Relaxed surfaces of SrSb2 (C2/m)

Miller indices refer to the conventional cell with roughly a = 12.0 Å, b = 4.3 Å, c = 7.9 Å, beta = 86.5°. A slab's termination, or an adsorbate's site, needn't be the most stable one. Unless it was free, the lattice is the bulk crystal's, which may come from another functional.

A (31-1) slab (28 Sb and 14 Sr atoms), relaxed in r2SCAN+rVV10:
42
Lattice="8.7177 0 0 2.7821 8.6482 0 0 0 32.2284" pbc="T T F"
Sb 4.592 3.468 7.835
Sb 2.4 1.612 7.922
Sb 9.731 7.907 7.862
Sr 7.934 2.676 8.185
Sb 7.645 6.021 8.399
Sr 4.274 6.922 8.36
Sr 4.844 0.897 10.17
Sb 8.151 0.137 10.327
Sb 1.711 2.424 10.581
Sb 4.126 4.2 10.597
Sb 6.376 6.482 10.953
Sr 9.744 5.76 11.119
Sr 4.402 8.625 13.07
Sb 7.704 7.808 13.245
Sb 7.049 1.156 13.273
Sr 6.359 4.451 13.624
Sb 3.099 5.353 13.724
Sb 9.707 3.31 13.819
Sr 9.937 7.351 15.715
Sb 4.718 6.651 15.915
Sb 3.973 0.197 16.147
Sb 6.441 1.962 16.082
Sb 8.477 4.156 16.313
Sr 3.258 3.456 16.513
Sb 3.488 7.497 18.409
Sb 10.096 5.455 18.505
Sr 6.836 6.357 18.604
Sb 3.365 1.003 18.955
Sb 5.491 2.999 18.983
Sr 8.794 2.182 19.159
Sr 3.452 5.048 21.109
Sb 6.82 4.325 21.275
Sb 9.069 6.608 21.631
Sb 2.767 8.384 21.647
Sb 2.262 2.022 21.902
Sr 5.57 1.263 22.058
Sb 5.55 4.786 23.829
Sr 8.921 3.886 23.868
Sr 5.261 8.132 24.043
Sb 8.013 0.547 24.306
Sb 3.464 2.901 24.367
Sb 8.604 7.339 24.393

A (001) slab (8 Sb and 4 Sr atoms), relaxed in r2SCAN+rVV10:
12
Lattice="4.2357 0 0 -2.1179 5.9692 0 0 0 29.1696" pbc="T T F"
Sb 2.118 1.17 7.536
Sr 2.118 4.489 8.448
Sb 0 1.831 9.418
Sb 2.118 3.44 11.603
Sr 0 0.938 12.776
Sb 0 4.283 13.416
Sb 2.118 0.796 15.754
Sr 2.118 4.14 16.394
Sb 0 1.639 17.567
Sb 2.118 3.248 19.752
Sr 0 0.589 20.721
Sb 0 3.908 21.634

A (112) slab (20 Sb and 10 Sr atoms), relaxed in r2SCAN+rVV10:
30
Lattice="6.3337 0 0 3.0814 11.2151 0 0 0 27.863" pbc="T T F"
Sb 1.88 2.553 7.928
Sb 4.605 10.676 7.908
Sb 2.506 5.561 8.236
Sr 5.783 7.394 8.344
Sr 4.722 0.585 8.354
Sb 2.621 8.608 8.535
Sb 6.881 2.505 10.398
Sb 7.092 5.374 10.665
Sr 3.703 3.688 10.883
Sb 7.689 8.686 11.179
Sr 4.44 10.327 11.254
Sb 4.487 0.292 11.789
Sb 5.2 5.218 13.485
Sb 5.489 8.263 13.683
Sr 2.051 6.384 13.767
Sr 6.367 1.982 14.096
Sb 2.929 0.103 14.18
Sb 3.218 3.149 14.378
Sb 3.932 8.074 16.074
Sr 7.06 9.254 16.609
Sb 3.811 10.896 16.684
Sr 4.716 4.679 16.98
Sb 1.327 2.992 17.198
Sb 7.871 5.861 17.465
Sb 8.879 10.974 19.328
Sr 2.636 0.973 19.519
Sr 3.697 7.781 19.509
Sb 5.912 2.805 19.627
Sb 6.539 5.814 19.935
Sb 6.895 8.906 19.955

A (111) slab (16 Sb and 8 Sr atoms), relaxed in r2SCAN+rVV10:
24
Lattice="6.3337 0 0 -1.836 8.8972 0 0 0 28.4056" pbc="T T F"
Sb 3.944 4.061 7.665
Sr 0.904 5.638 8.234
Sb 1.774 0.093 8.818
Sb 4.051 6.605 8.929
Sr 5.04 1.149 9.273
Sb 2.137 2.845 9.687
Sb 2.673 5.77 11.336
Sr -0.419 7.513 11.827
Sb 0.359 2.034 12.23
Sb 2.736 8.419 12.525
Sr 3.501 2.91 13.009
Sb 0.397 4.625 13.466
Sb 1.268 7.721 14.939
Sr 0 0.538 15.397
Sb 5.262 3.926 15.881
Sb 3.143 1.415 16.176
Sr 2.084 4.833 16.578
Sb -1.008 6.575 17.07
Sb 1.364 0.604 18.718
Sr 4.795 2.299 19.133
Sb 3.948 5.741 19.476
Sb 1.727 3.355 19.588
Sr 0.761 6.708 20.171
Sb 4.055 8.285 20.741

A (51-1) slab (24 Sb and 12 Sr atoms), relaxed in r2SCAN+rVV10:
36
Lattice="9.0847 0 0 4.4401 11.2335 0 0 0 26.7173" pbc="T T F"
Sb 1.474 3.312 7.467
Sb 3.866 1.839 7.85
Sr 7.274 3.404 8.29
Sb 7.009 0.09 8.849
Sr 8.399 9.797 9.018
Sb 4.799 9.838 9.181
Sb 8.294 6.483 9.42
Sb 10.816 4.949 9.747
Sb 4.448 3.241 10.255
Sr 4.952 6.622 10.381
Sr 1.448 1.491 10.46
Sb 6.915 1.857 11.153
Sb 6.46 9.431 11.734
Sb 9.045 7.911 11.87
Sr 11.952 9.775 12.057
Sr 8.64 4.621 12.457
Sb 2.584 6.238 12.895
Sb 5.259 4.98 13.278
Sb 8.96 1.373 13.439
Sb 2.551 0.114 13.822
Sr 5.579 1.732 14.26
Sr 6.708 7.811 14.66
Sb 9.614 9.675 14.848
Sb 12.199 8.155 14.984
Sb 7.304 4.496 15.564
Sr 3.687 4.862 16.258
Sr 4.623 10.964 16.336
Sb 9.771 3.111 16.462
Sb 3.404 1.404 16.971
Sb 10.365 11.103 17.297
Sb 4.776 7.748 17.536
Sr 10.261 7.789 17.699
Sb 7.21 6.263 17.868
Sr 6.945 2.949 18.428
Sb 10.353 4.514 18.868
Sb 3.661 3.041 19.25

A (51-1) slab (36 Sb and 18 Sr atoms), relaxed in r2SCAN+rVV10:
54
Lattice="9.0847 0 0 4.4401 11.2335 0 0 0 32.6815" pbc="T T F"
Sb 1.543 3.236 7.499
Sb 3.96 1.822 7.957
Sr 7.348 3.349 8.306
Sb 7.07 0.016 8.967
Sb 4.943 9.885 9.051
Sr 8.457 9.783 9.163
Sb 8.373 6.448 9.514
Sb 10.859 4.984 9.711
Sr 4.988 6.613 10.34
Sb 4.564 3.215 10.39
Sr 1.547 1.536 10.54
Sb 7.047 1.898 11.185
Sb 6.19 9.45 11.647
Sb 9.048 7.899 11.991
Sr 11.93 9.809 12.114
Sr 8.746 4.604 12.606
Sb 11.599 6.398 12.669
Sb 5.35 5.01 13.277
Sb 9.118 1.357 13.652
Sb 2.606 0.065 13.814
Sr 5.514 1.739 14.149
Sr 6.762 7.86 14.644
Sb 3.19 8.045 14.947
Sb 9.775 9.531 14.934
Sb 7.052 4.465 15.592
Sb 9.776 3.149 15.959
Sr 3.543 4.912 16.109
Sr 4.752 10.969 16.573
Sb 3.163 1.499 16.722
Sb 5.888 0.183 17.09
Sb 7.604 6.351 17.747
Sb 5.105 7.836 17.735
Sr 10.618 8.022 18.037
Sr 7.425 2.909 18.533
Sb 10.334 4.583 18.868
Sb 3.821 3.291 19.029
Sb 12.03 10.871 19.405
Sb 5.781 9.483 20.012
Sr 4.193 0.043 20.075
Sr 5.45 6.072 20.568
Sb 8.331 7.982 20.69
Sb 11.19 6.431 21.034
Sb 5.893 2.75 21.497
Sr 2.308 3.112 22.142
Sb 8.375 1.433 22.291
Sr 12.392 9.269 22.342
Sb 6.52 10.897 22.971
Sb 9.007 9.433 23.168
Sr 8.923 6.099 23.519
Sb 3.352 5.997 23.631
Sb 5.87 4.632 23.714
Sr 5.592 1.298 24.376
Sb 8.979 2.826 24.724
Sb 2.312 1.412 25.182

A (310) slab (20 Sb and 10 Sr atoms), relaxed in r2SCAN+rVV10:
30
Lattice="8.0368 0 0 0.3308 8.7114 0 0 0 28.7709" pbc="T T F"
Sb 7.946 4.829 7.796
Sr 6.655 1.581 8.173
Sb 5.858 6.954 8.416
Sb 3.417 0.8 8.721
Sr 2.534 6.395 9.16
Sb 1.44 3.012 9.48
Sb 7.331 8.02 10.586
Sr 6.653 4.632 11.066
Sb 5.09 1.411 11.16
Sb 3.202 4.082 11.55
Sr 1.836 0.805 11.935
Sb 1.487 6.218 12.455
Sb 7.102 2.382 13.575
Sr 6.479 7.868 13.872
Sb 5.131 4.644 14.219
Sb 3.237 7.157 14.552
Sr 1.889 3.933 14.899
Sb 0.935 0.708 15.195
Sb 6.881 5.582 16.316
Sr 6.201 2.284 16.836
Sb 5.165 7.719 17.221
Sb 2.947 1.678 17.611
Sr 1.714 7.169 17.705
Sb 1.037 3.781 18.185
Sb 6.597 0.077 19.29
Sr 5.834 5.406 19.611
Sb 4.62 2.289 20.05
Sb 2.509 4.847 20.355
Sr 1.382 1.508 20.598
Sb 0.421 6.972 20.975

A (11-1) slab (16 Sb and 8 Sr atoms), relaxed in r2SCAN+rVV10:
24
Lattice="6.3337 0 0 0.9966 9.0299 0 0 0 29.1775" pbc="T T F"
Sb 3.371 4.425 7.709
Sb 1.783 2.205 8.393
Sr 2.565 7.744 8.972
Sr 4.983 2.032 9.585
Sb 5.697 7.503 10.199
Sb 3.975 5.129 10.429
Sb 1.972 2.642 11.21
Sb 0.447 0.257 11.81
Sr 1.093 5.719 12.494
Sr 4.566 9.015 13.128
Sb 4.261 5.482 13.741
Sb 2.607 3.09 14.459
Sb 0.474 0.448 14.718
Sb 6.151 7.086 15.436
Sr 5.846 3.553 16.049
Sr 2.985 6.849 16.684
Sb 2.634 3.281 17.367
Sb 1.109 0.896 17.967
Sb 6.436 7.439 18.748
Sb 4.715 5.065 18.978
Sr 4.432 1.506 19.592
Sr 1.513 4.824 20.206
Sb 1.298 1.333 20.784
Sb 7.041 8.143 21.468

A (51-2) slab (24 Sb and 12 Sr atoms), relaxed in r2SCAN+rVV10 with the first 12 atoms held:
36
Lattice="10.4892 0 0 -4.7008 10.6892 0 0 0 25.6687" pbc="T T F"
Sb 6.186 2.216 11.319
Sb 0.591 1.131 11.394
Sr -1.369 4.121 11.678
Sr 3.08 3.345 12.181
Sb 6.014 5.25 12.54
Sb 1.119 6.335 12.465
Sb 0.63 9.172 13.129
Sb 5.524 8.087 13.204
Sr 8.265 0.388 13.488
Sr -2.476 10.301 13.991
Sb 5.159 1.517 14.35
Sb 0.264 2.602 14.274
Sb -2.624 10.171 7.835
Sb 2.208 9.276 7.883
Sr 4.915 1.202 8.239
Sr 9.38 0.626 8.531
Sb 7.339 3.352 8.923
Sb 1.809 2.168 9.018
Sr -0.482 7.975 9.669
Sb 7.072 6.046 9.804
Sb 1.352 5.17 9.863
Sr 3.913 7.269 10.248
Sb -3.658 9.186 10.346
Sb 2.065 10.128 10.584
Sb 4.579 4.294 15.085
Sb -0.187 5.236 15.323
Sr 2.731 7.153 15.421
Sb 5.292 9.252 15.805
Sb -0.428 8.376 15.864
Sr 7.125 6.447 15.999
Sb 4.005 0.381 16.746
Sb 9.536 1.565 16.651
Sr 1.964 3.107 17.138
Sr 6.429 2.531 17.43
Sb -1.221 4.251 17.834
Sb 4.435 5.146 17.786

A (100) slab (12 Sb and 6 Sr atoms), relaxed in r2SCAN+rVV10:
18
Lattice="4.2357 0 0 0 8.0368 0 0 0 30.8403" pbc="T T F"
Sb 0 6.699 7.307
Sr 2.118 1.211 8.072
Sb 2.118 5.11 8.435
Sb 0 3.005 10.122
Sr 0 6.361 10.917
Sb 2.118 1.326 11.289
Sb 2.118 6.925 13.561
Sr 0 1.771 13.926
Sb 0 5.11 14.544
Sb 2.118 3.257 16.297
Sr 2.118 6.596 16.914
Sb 0 1.443 17.279
Sb 0 7.042 19.551
Sr 2.118 2.007 19.923
Sb 2.118 5.362 20.718
Sb 0 3.257 22.405
Sr 0 7.156 22.768
Sb 2.118 1.668 23.534

A (512) slab (24 Sb and 12 Sr atoms), relaxed in r2SCAN+rVV10:
36
Lattice="9.9695 0 0 4.4126 10.8113 0 0 0 26.6735" pbc="T T F"
Sb 2.777 1.251 7.789
Sb 8.261 0.15 8.075
Sr 9.822 3.072 8.234
Sb 5.332 1.345 9.01
Sb 0.739 0.145 9.601
Sr 13.237 8.042 9.595
Sr 8.046 9.234 9.657
Sb 6.933 3.728 9.813
Sb 11.427 5.255 10.075
Sb 4.652 5.148 10.732
Sb 8.92 6.072 11.193
Sr 2.773 2.221 11.333
Sr 7.598 0.749 11.421
Sb 6.05 7.455 11.855
Sb 10.252 8.501 12.022
Sb 3.69 8.895 12.847
Sb 7.943 9.849 13.048
Sr 6.736 4.43 13.32
Sr 11.9 5.886 13.354
Sb 0.724 0.468 13.625
Sb 4.977 1.421 13.826
Sb 8.385 1.815 14.652
Sb 2.617 2.861 14.819
Sr 5.894 8.095 15.34
Sr 11.039 9.568 15.253
Sb 9.717 4.244 15.48
Sb 4.015 5.169 15.942
Sb 7.209 5.061 16.598
Sb 11.703 6.588 16.861
Sr 0.621 1.083 17.017
Sr 5.399 2.275 17.079
Sb 7.928 10.171 17.072
Sb 13.305 8.971 17.663
Sr 8.815 7.245 18.44
Sb 10.376 10.166 18.598
Sb 5.89 9.066 18.884

A (11-4) slab (24 Sb and 12 Sr atoms), relaxed in r2SCAN+rVV10 with the first 14 atoms held:
36
Lattice="6.3337 0 0 -1.0881 18.0037 0 0 0 25.4689" pbc="T T F"
Sb 0.613 8.909 10.652
Sb 4.213 12.805 11.258
Sr 2.375 6.071 11.396
Sb 4.023 2.966 11.514
Sb -0.613 15.174 12.176
Sr 1.034 12.069 12.293
Sb 5.53 5.335 12.431
Sb 2.797 9.231 13.038
Sr 0.959 2.497 13.176
Sb 1.518 17.396 13.293
Sb 4.304 11.601 13.955
Sr -0.382 8.496 14.073
Sb 4.114 1.762 14.21
Sb 1.38 5.658 14.817
Sb 2.9 1.585 7.836
Sb 0.801 10.182 8.06
Sr 5.531 13.269 8.297
Sb 3.079 4.225 8.74
Sr -0.147 3.045 8.848
Sb 2.272 12.556 8.871
Sb -0.712 16.36 9.501
Sr 3.857 9.626 9.641
Sb 5.381 6.463 9.704
Sb 1.766 0.699 10.293
Sr 2.49 15.755 10.55
Sr 4.749 16.816 14.918
Sb 0.228 13.867 15.176
Sr 4.47 4.941 15.828
Sb 2.946 8.104 15.765
Sb 1.617 16.21 15.968
Sb 6.056 2.011 16.598
Sr 2.14 11.521 16.621
Sb 5.248 10.342 16.729
Sr 2.796 1.298 17.172
Sb 1.193 4.384 17.409
Sb 5.427 12.982 17.633

A (201) slab (12 Sb and 6 Sr atoms), relaxed in r2SCAN+rVV10:
18
Lattice="4.2357 0 0 2.1179 9.7419 0 0 0 30.2654" pbc="T T F"
Sb 2.115 5.871 7.75
Sb 4.233 4.007 7.997
Sr 4.233 7.142 10.05
Sr 2.114 3.515 10.653
Sb 4.228 9.678 12.358
Sb 2.12 7.252 12.673
Sb 4.244 1.983 12.845
Sb 4.222 5.165 12.772
Sr 2.116 3.759 15.051
Sr 2.12 9.368 15.215
Sb 2.109 1.402 17.42
Sb 4.249 7.962 17.493
Sb 2.115 5.874 17.592
Sb 4.243 3.448 17.908
Sr 2.122 9.611 19.612
Sr 4.238 5.985 20.215
Sb 4.239 9.119 22.268
Sb 2.121 7.256 22.516

A (201) slab (20 Sb and 10 Sr atoms), relaxed in r2SCAN+rVV10:
30
Lattice="4.2357 0 0 2.1179 9.7419 0 0 0 40.0991" pbc="T T F"
Sb 2.121 5.797 7.779
Sb 4.239 3.92 7.925
Sr 4.239 7.127 10.037
Sr 2.12 3.376 10.589
Sb 4.231 9.648 12.382
Sb 4.234 5.119 12.637
Sb 2.128 7.211 12.719
Sb 4.242 1.925 12.889
Sr 2.12 3.957 14.961
Sr 2.118 9.313 15.325
Sb 2.122 1.606 17.344
Sb 2.114 6.128 17.53
Sb 4.241 3.643 17.704
Sb 4.233 8.166 17.808
Sr 4.237 0.516 19.791
Sr 4.235 5.841 20.308
Sb 2.121 7.933 22.291
Sb 4.231 2.714 22.395
Sb 2.122 0.23 22.569
Sb 2.114 4.751 22.755
Sr 4.235 6.786 24.774
Sr 2.116 2.401 25.138
Sb 4.229 4.432 27.21
Sb 4.225 8.888 27.38
Sb 4.238 1.238 27.462
Sb 2.123 6.451 27.717
Sr 2.116 2.982 29.51
Sr 2.114 8.972 30.063
Sb 4.233 2.437 32.174
Sb 2.115 0.56 32.32
